Relaxed structures: amorphous Zr92Hf8 oxynitride with 8% N

A learned potential made each cell by melting and quenching, and DFT then relaxed it at 0 K.

A cell of the glass, with its volume free (Hf3N6O61Zr32), relaxed in r2SCAN+rVV10:
102
Lattice="10.7279 0 0 0 10.7279 0 0 0 10.7279" pbc="T T T"
N 9.07 6.815 0.078
O 2.292 8.665 0.437
O 10.509 9.822 0.384
Zr 2.732 4.343 0.509
Zr 2.14 1.079 0.595
O 6.558 1.545 0.572
O 3.454 6.261 0.56
Zr 9.031 0.895 0.713
O 9.533 4.146 0.674
Hf 5.854 10.268 0.696
O 0.126 1.731 0.929
O 7.201 8.753 1.024
O 3.892 0.138 1.099
Zr 5.384 5.515 1.175
O 0.982 5.064 1.302
O 4.742 8.462 1.254
O 7.065 4.316 1.371
N 4.674 3.458 1.495
Zr 8.519 5.728 1.77
O 2.135 2.774 1.991
Zr 0.017 3.37 2.244
Zr 3.209 9.074 2.335
Zr 10.639 9.055 2.294
O 1.613 10.53 2.311
O 8.554 2.044 2.421
O 8.967 10.3 2.448
Zr 6.5 2.635 2.494
O 6.691 6.541 2.479
O 6.233 10.519 2.698
O 9.275 7.601 2.774
O 4.173 5.527 2.915
Zr 7.393 8.556 3.004
O 1.544 7.9 3.056
O 9.377 4.562 3.256
Zr 3.565 3.546 3.457
O 4.936 2.075 3.869
O 1.527 4.509 3.887
O 0.021 2.002 4.034
O 5.601 8.282 4.021
O 3.587 10.245 4
O 6.74 4.092 4.093
O 0.006 10.006 4.237
Zr 1.799 0.606 4.319
Zr 8.918 0.742 4.263
Zr 5.451 6.166 4.394
Zr 1.613 6.437 4.547
Zr 5.534 10.51 4.672
O 7.109 1.494 4.801
O 7.679 9.645 4.815
O 2.468 2.386 4.875
O 7.601 6.55 4.916
O 3.481 7.027 4.911
Hf 8.469 4.738 5.073
O 4.431 4.355 5.213
O 10.338 5.609 5.355
Zr 0.842 3.545 5.694
Zr 5.697 2.885 5.855
O 9.524 3.28 6.216
O 1.376 7.823 6.211
Zr 0.111 9.526 6.219
O 9.492 0.43 6.257
N 1.861 10.692 6.305
O 4.748 1.041 6.404
O 5.52 6.6 6.446
O 9.493 7.941 6.432
Zr 7.269 7.952 6.437
N 5.281 9.229 6.513
N 1.747 5.273 6.565
O 7.148 4.221 6.706
Zr 3.724 7.873 6.769
Zr 10.672 6.482 7.22
O 1.866 2.742 7.413
Hf 2.818 1.041 7.737
O 7.226 1.483 7.689
O 4.743 3.464 7.711
O 7.624 9.439 7.896
Zr 5.855 10.594 7.933
Zr 2.942 4.492 7.991
N 7.579 6.787 8.121
Zr 8.891 0.284 8.232
Zr 8.501 3.36 8.159
O 10.455 9.742 8.247
Zr 5.992 5.521 8.335
O 3.959 6.465 8.326
O 9.847 4.902 8.397
O 2.931 8.791 8.535
O 4.602 0.958 9.069
O 0.57 7.183 9.059
O 6.942 3.865 9.306
O 1.82 0.37 9.406
O 9.328 1.907 9.371
O 1.702 4.74 9.525
Zr 1.083 9.098 9.603
O 5.563 9.237 9.594
Zr 7.661 8.032 9.819
O 4.567 4.606 9.913
Zr 5.241 2.705 10.038
Zr 4.002 7.82 10.103
O 7.988 10.421 10.114
O 3.048 2.555 10.181
O 5.985 6.712 10.208
Zr 10.567 5.497 10.272

A cell of the glass, with its volume free (Hf2N4O60Zr31), relaxed in r2SCAN+rVV10:
97
Lattice="10.6184 0 0 0 10.6184 0 0 0 10.6184" pbc="T T T"
Zr 4.316 0.945 0.011
O 6.059 10.363 0.136
O 5.061 7.944 0.208
O 4.782 4.771 0.256
O 7.664 8.15 0.335
Zr 7.799 1.042 0.53
Zr 9.443 4.833 0.506
O 9.421 2.568 0.56
N 7.462 4.583 0.865
Zr 9.48 8.803 1.03
Zr 4.114 6.43 1.14
O 10.376 0.245 1.186
O 10.086 6.66 1.224
O 3.031 0.218 1.273
O 1.405 8.514 1.324
O 4.854 2.471 1.378
Zr 6.21 9.015 1.769
O 1.314 2.038 1.895
O 7.993 10.152 1.859
O 2.466 6.001 2.34
O 7.596 2.074 2.403
Zr 6.323 3.827 2.374
Zr 1.333 10.347 2.501
Zr 9.842 2.18 2.649
O 10.105 4.198 2.611
Zr 0.832 7.147 2.843
O 4.763 7.908 2.819
N 5.283 0.051 2.883
Hf 3.831 1.876 3.005
O 5.002 5.4 2.951
O 10.219 8.936 2.996
O 7.384 7.994 3.219
O 7.436 5.005 3.816
O 2.81 0.447 3.918
O 0.193 0.928 3.916
O 2.706 3.403 3.92
O 2.005 8.66 3.949
O 9.798 6.682 4.035
Zr 6.715 0.906 4.139
Zr 4.042 9.392 4.126
N 5.435 2.663 4.179
Zr 3.242 5.425 4.17
Zr 6.279 6.674 4.311
O 8.821 2.673 4.51
Zr 9.384 4.771 4.494
Zr 8.932 8.637 4.597
O 8.49 10.607 4.594
O 1.612 6.333 4.883
O 4.327 7.04 5.211
O 5.763 9.736 5.202
O 0.314 3.575 5.615
Zr 9.941 1.454 5.697
O 7.638 7.467 5.692
Zr 2.239 2.964 5.892
O 3.754 4.505 5.945
Zr 1.764 8.124 6.076
O 10.385 8.697 6.129
O 6.191 5.477 6.197
O 3.223 9.622 6.192
O 6.477 1.402 6.305
Zr 5.45 3.299 6.303
O 1.261 1.221 6.426
O 9.239 5.289 6.479
O 3.875 1.8 6.807
O 8.97 0.253 6.999
Zr 5.095 10.37 6.977
Zr 4.597 6.38 7.281
Zr 7.88 6.396 7.438
O 2.688 6.989 7.581
O 5.269 8.288 7.629
O 9.475 2.578 7.65
O 6.916 3.484 7.714
O 1.863 3.953 7.678
Zr 10.442 4.334 7.859
Zr 2.287 0.508 8.044
Zr 7.699 1.557 8.049
O 1.388 9.132 7.995
O 8.286 8.206 8.236
Hf 9.891 9.583 8.197
O 4.559 4.437 8.314
O 6.589 10.392 8.254
O 0.261 6.314 8.493
O 6.306 6.332 8.782
O 3.986 10.418 8.878
O 0.55 0.576 9.039
O 8.663 4.981 9.13
Zr 6.473 8.633 9.329
Zr 2.885 4.149 9.443
Zr 1.433 7.499 9.393
O 8.681 0.204 9.58
Zr 6.494 4.381 9.633
N 2.759 2.099 9.695
O 6.629 2.192 9.857
O 10.383 8.606 9.888
O 0.614 3.937 9.972
O 2.665 6.129 10.275
Zr 0.751 1.881 10.583

A cell of the glass, with its volume free (Hf3N6O61Zr32), relaxed in r2SCAN+rVV10:
102
Lattice="10.7677 0 0 0 10.7677 0 0 0 10.7677" pbc="T T T"
O 0.605 9.718 0.13
O 5.101 3.551 0.419
Zr 1.604 0.873 0.484
Zr 7.377 7.208 0.471
O 3.507 1.603 0.854
O 10.19 4.594 0.996
N 8.814 9.06 1.045
Zr 5.285 9.618 1.004
Zr 8.363 0.404 1.077
O 10.352 1.208 1.122
O 3.843 8.001 1.05
O 6.179 5.747 1.355
O 1.136 7.438 1.411
O 8.253 2.479 1.542
Zr 1.293 5.37 1.499
O 3.39 5.141 1.647
Zr 6.788 3.836 1.712
O 1.475 2.938 1.823
N 6.32 8.111 2.127
Hf 10.212 2.915 2.205
Zr 10.697 9.075 2.18
O 1.52 10.444 2.239
O 6.804 10.739 2.284
Zr 3.518 2.956 2.446
Zr 4.693 6.73 2.453
O 4.359 10.313 2.606
O 5.503 2.598 2.851
O 9.273 10.521 3.167
O 0.493 5.194 3.343
O 9.536 7.686 3.283
Zr 7.815 8.906 3.334
O 7.593 4.497 3.421
O 3.145 1.379 3.701
O 3.756 8.036 3.79
Zr 2.697 9.837 3.754
Zr 5.447 0.724 3.969
N 10.364 2.251 4.141
O 0.972 8.638 4.114
O 2.902 3.772 4.366
N 5.138 5.997 4.404
Hf 0.203 6.756 4.51
O 6.498 9.807 4.627
Zr 9.017 0.837 4.933
O 7.218 1.675 4.889
Zr 1.527 2.169 5.021
O 7.289 7.47 4.957
Zr 6.96 5.256 5.11
O 1.696 0.091 5.303
Zr 5.226 8.168 5.288
O 4.128 9.977 5.278
O 9.268 5.87 5.411
O 1.883 6.234 5.591
O 9.185 9.51 5.643
Zr 3.711 5.087 5.684
O 4.806 1.467 5.814
O 0.906 3.607 6.319
O 5.504 4.114 6.252
Zr 0.418 9.714 6.415
O 10.377 1.071 6.502
O 7.918 3.766 6.638
Zr 8.572 7.642 6.634
O 10.737 7.666 6.571
Zr 9.877 4.41 6.702
O 4.041 7.145 6.682
Zr 6.355 2.204 6.792
Zr 3.538 0.142 6.967
O 2.424 1.798 7.052
O 6.725 6.479 7.192
O 5.773 9.092 7.3
O 2.286 9.167 7.282
O 7.844 0.846 7.495
Zr 1.907 6.93 7.575
O 3.059 4.983 7.746
O 0.546 5.329 7.974
O 8.941 5.802 8.033
O 5.103 0.67 8.259
Zr 1.639 3.415 8.307
O 8.357 8.746 8.284
O 10.693 10.117 8.309
Zr 5.216 7.419 8.413
Zr 9.843 1.196 8.462
Zr 7.133 4.768 8.536
O 9.949 3.316 8.586
Hf 6.858 10.186 8.718
O 6.339 2.9 8.79
O 3.46 3.037 9.236
O 3.328 7.12 9.283
O 0.772 7.671 9.262
O 5.502 5.643 9.364
O 0.959 1.657 9.459
O 8.715 0.102 9.805
Zr 10.116 5.272 9.775
Zr 9.852 8.864 9.795
Zr 4.883 1.869 10.04
N 6.238 8.453 10.016
Zr 3.676 4.888 10.078
N 1.599 4.835 10.235
O 7.934 4.845 10.356
O 9.281 6.998 10.41
O 3.21 10.2 10.373
O 6.289 0.392 10.58
Zr 2.272 8.422 10.571

A cell of the glass, with its volume free (Hf3N6O61Zr32), relaxed in r2SCAN+rVV10:
102
Lattice="10.8085 0 0 0 10.8085 0 0 0 10.8085" pbc="T T T"
O 7.967 2.077 0.122
Zr 2.636 4.306 0.127
O 9.68 7.034 0.345
O 3.944 7.511 0.322
O 4.085 10.314 0.279
O 0.982 2.837 0.407
O 3.713 2.548 0.692
O 1.246 8.254 0.689
O 6.195 3.986 0.907
Zr 5.492 6.053 0.861
O 1.063 5.39 1.015
O 6.512 8.011 0.998
O 1.53 10.784 1.021
Zr 3.091 8.971 1.496
O 3.793 4.954 1.825
Zr 6.48 9.982 1.904
Zr 0.101 3.682 2.038
Zr 0.092 7.061 2.027
O 5.985 1.191 2.051
Zr 7.965 2.021 2.127
O 8.889 4.074 2.225
O 8.27 0.014 2.29
O 10.113 1.821 2.383
Zr 4.884 2.942 2.446
Zr 0.435 0.174 2.825
O 6.138 6.118 2.835
O 1.878 3.307 2.96
N 4.647 9.183 2.961
O 2.088 7.371 3.071
N 10.685 8.987 3.065
O 9.053 6.656 3.236
O 6.755 3.244 3.413
O 0.396 5.414 3.382
Zr 2.583 5.31 3.496
O 7.22 8.749 3.48
O 2.223 10.16 3.528
O 3.838 1.498 3.591
Zr 7.697 5.052 3.584
O 4.085 3.946 4.223
Zr 5.553 7.712 4.199
Zr 9.044 8.466 4.224
O 0.757 1.335 4.601
Hf 1.537 8.592 4.648
Zr 4.247 10.532 4.618
O 3.947 6.452 4.66
Zr 2.54 2.504 4.867
O 9.315 10.288 5.09
O 8.861 4.478 5.293
N 1.613 4.41 5.406
O 6.596 6.18 5.434
Zr 10.657 5.451 5.458
O 5.77 0.879 5.568
N 10.742 7.535 5.559
O 5.735 9.191 5.6
O 3.141 9.046 5.752
O 8.475 1.629 5.926
Zr 4.666 5.062 6.037
O 3.153 0.833 6.102
Zr 10.373 0.927 6.215
O 6.083 3.54 6.184
Zr 7.347 10.507 6.215
O 8.163 8.366 6.32
O 0.818 9.973 6.483
O 3.599 3.285 6.755
Zr 7.918 3.38 6.821
O 3.013 5.887 7.153
Zr 5.122 1.832 7.346
O 0.45 2.408 7.349
Zr 10.08 8.641 7.265
Zr 7.196 6.808 7.426
Zr 1.889 4.245 7.547
O 0.005 5.212 7.544
Hf 2.665 10.197 7.478
O 5.309 6.182 7.736
O 9.295 10.533 7.699
O 7.864 4.99 8.02
N 6.647 0.266 8.058
O 9.041 7.215 8.522
O 3.748 8.752 8.482
O 8.754 2.433 8.555
N 3.992 0.664 8.665
O 6.177 2.965 8.694
O 0.576 8.19 8.81
O 6.562 8.251 8.815
Zr 3.676 6.722 8.886
O 1.557 10.752 9.101
O 2.197 2.966 9.202
Zr 5.324 9.939 9.309
Zr 10.714 2.613 9.41
O 1.844 5.617 9.364
Hf 8.27 0.524 9.5
Zr 10.61 6.135 9.502
Zr 7.408 3.888 9.963
O 10.244 0.868 10.145
O 9.765 4.352 10.07
O 4.303 5.186 10.058
O 9.17 9.49 10.13
O 7.096 5.958 10.345
Zr 0.356 9.677 10.301
Zr 2.86 1.108 10.396
Zr 7.883 7.91 10.39
O 6.853 10.297 10.648

A cell of the glass, with its volume free (Hf3N4O60Zr30), relaxed in r2SCAN+rVV10:
97
Lattice="10.6126 0 0 0 10.6126 0 0 0 10.6126" pbc="T T T"
O 1.244 3.091 0.144
Zr 9.099 6.305 0.06
O 4.204 10.11 0.091
Hf 3.23 3.624 0.151
O 6.95 2.878 0.268
O 4.988 4.654 0.322
O 9.314 0.16 0.514
Zr 1.444 7.153 0.545
O 9.425 4.125 0.552
O 10.068 8.29 0.691
Hf 5.63 8.906 0.978
O 4.159 2.265 1.381
Zr 8.404 1.922 1.515
N 2.456 5.021 1.536
O 6.45 0.918 1.7
Zr 6.629 4.722 1.692
N 0.003 6.144 1.706
O 8.031 6.551 1.808
Zr 0.566 4.088 1.946
O 5.354 6.975 2.033
O 2.7 7.803 2.071
Zr 9.365 9.518 2.214
O 10.292 2.151 2.297
O 7.205 9.001 2.254
O 4.738 9.643 2.724
O 5.025 4.392 2.802
O 7.725 3.29 2.856
Zr 3.505 5.967 2.979
Zr 2.719 9.58 3.134
O 0.537 9.932 3.057
O 8.51 0.5 3.155
O 2.515 0.962 3.226
Zr 3.789 2.637 3.352
Zr 9.517 6.369 3.367
Zr 6.39 0.12 3.576
O 1.611 3.16 3.616
Zr 6.583 7.388 3.603
O 10.067 4.527 3.753
O 7.459 5.614 3.848
Zr 0.536 1.341 3.986
O 8.887 8.258 4.046
O 1.632 6.175 4.098
O 5.14 1.494 4.366
O 3.419 4.389 4.524
O 4.904 6.628 4.782
Zr 8.302 3.907 4.916
O 6.2 8.956 4.895
N 2.874 9.178 5.074
Zr 1.339 4.603 5.188
O 10.069 2.688 5.34
O 6.267 3.73 5.392
O 7.34 0.521 5.525
O 10.172 0.088 5.569
O 8.917 5.591 5.792
O 1.723 1.276 5.889
Zr 8.548 9.415 5.852
Zr 4.399 8.245 6.061
Zr 4.679 4.79 6.181
Zr 6.199 1.938 6.46
Zr 1.386 9.821 6.504
O 4.304 2.664 6.643
O 0.655 5.939 6.725
O 2.66 4.554 6.79
O 10.294 8.507 6.81
O 8.035 2.864 6.863
O 7.677 7.857 6.867
Zr 9.807 1.648 7.152
O 4.341 6.516 7.344
Zr 9.474 6.665 7.367
O 2.438 8.173 7.443
Zr 2.675 2.09 7.6
O 5.134 9.244 7.704
O 2.852 0.062 7.807
O 0.772 2.955 7.767
O 8.432 10.297 7.877
O 5.944 4.621 7.976
Hf 2.19 6.181 8.065
O 0.34 0.252 8.208
O 6.257 1.838 8.546
O 8.972 5.069 8.624
Zr 6.967 8.957 8.571
Zr 7.46 3.621 8.988
O 9.188 2.402 9.07
O 3.258 4.757 9.118
O 8.777 7.897 9.216
Zr 3.246 9.216 9.152
O 3.696 2.039 9.436
Zr 10.61 3.879 9.403
Zr 5.11 5.889 9.397
N 0.587 6.048 9.506
Zr 10.015 9.675 9.563
O 3.252 7.204 9.799
O 5.882 7.741 9.904
O 1.392 9.089 9.985
O 6.67 10.148 10.192
O 7.156 5.426 10.265
Zr 5.441 1.3 10.454

A cell of the glass, with its volume free (Hf3N6O61Zr32), relaxed in r2SCAN+rVV10:
102
Lattice="10.8805 0 0 0 10.8805 0 0 0 10.8805" pbc="T T T"
Zr 2.62 9.083 0.047
Zr 7.107 6.289 0.274
O 8.25 1.772 0.414
O 1.847 5.472 0.475
Zr 5.999 10.243 0.509
Zr 3.761 4.871 0.593
Zr 9.983 8.622 0.577
O 2.234 2.867 0.687
O 5.081 6.358 0.697
O 5.176 1.317 0.773
Zr 6.744 3.04 0.881
O 2.209 0.283 0.965
Zr 0.53 3.99 1.166
N 4.294 9.258 1.292
O 10.391 10.748 1.266
O 1.211 8.553 1.457
O 7.631 10.134 1.673
O 7.528 4.747 1.778
Zr 3.573 1.742 1.891
O 6.91 7.46 2.05
O 4.408 3.675 2.14
Zr 8.923 0.966 2.319
O 10.655 5.653 2.363
Zr 4.851 7.563 2.444
N 10.049 2.893 2.524
N 3.09 6.316 2.454
O 7.135 2.09 2.632
O 9.673 8.375 2.593
Zr 0.982 10.38 2.637
Zr 1.212 7.012 2.958
O 1.795 3.75 3.149
Zr 9.03 4.792 3.298
Zr 7.834 8.816 3.352
O 2.133 1.018 3.528
O 4.687 1.219 3.522
O 10.498 0.489 3.775
O 1.339 8.848 3.943
O 8.015 0.12 4.04
Zr 3.391 4.831 4.032
O 5.798 8.82 3.968
Zr 0.423 2.519 4.151
O 4.924 6.263 4.28
O 8.022 6.242 4.428
Zr 6.374 1.959 4.455
O 7.668 3.71 4.578
O 2.05 6.407 4.823
O 5.062 3.6 4.892
N 10.368 4.237 4.944
Zr 3.521 0.577 5.081
O 8.571 8.877 5.306
Zr 6.279 5.275 5.39
O 10.679 7.053 5.448
O 3.341 9.535 5.46
O 5.468 0.326 5.786
Zr 9.33 10.834 5.751
O 10.309 1.807 5.939
O 2.493 4.256 5.949
Zr 1.771 8.248 5.91
Zr 5.317 8.745 5.943
O 7.637 1.663 6.068
Zr 8.925 3.343 6.233
Zr 8.847 7.057 6.238
Zr 0.754 5.33 6.315
O 2.933 1.759 6.43
O 6.563 7.169 6.429
O 0.356 9.716 6.489
O 7.455 4.682 6.938
O 3.846 7.626 6.86
O 4.964 4.956 7.314
O 9.73 5.177 7.314
O 1.315 7.064 7.549
Hf 6.553 0.654 7.556
Zr 3.519 3.339 7.564
N 8.543 10.721 7.647
O 6.062 9.526 7.654
O 5.515 2.449 7.919
O 9.276 8.025 7.933
O 0.986 4.494 8.314
O 8.491 2.739 8.354
Zr 4.564 6.686 8.48
Zr 0.03 9.57 8.522
Hf 6.547 4.119 8.626
O 0.03 0.785 8.783
Zr 7.754 8.96 8.941
O 2.838 2.255 9.059
O 6.412 6.178 9.142
Zr 9.88 4.199 9.176
O 3.359 5.153 9.225
O 1.963 10.261 9.405
Zr 9.025 0.991 9.544
Zr 1.439 6.201 9.472
O 6.851 0.258 9.59
O 3.168 7.572 9.74
O 0.536 8.099 9.979
N 9.343 9.872 9.962
Hf 1.532 1.351 10.086
O 7.945 4.428 10.16
O 6.246 8.587 10.261
O 10.726 2.71 10.411
O 5.421 3.875 10.446
O 10.522 5.427 10.511
O 8.591 7.465 10.615
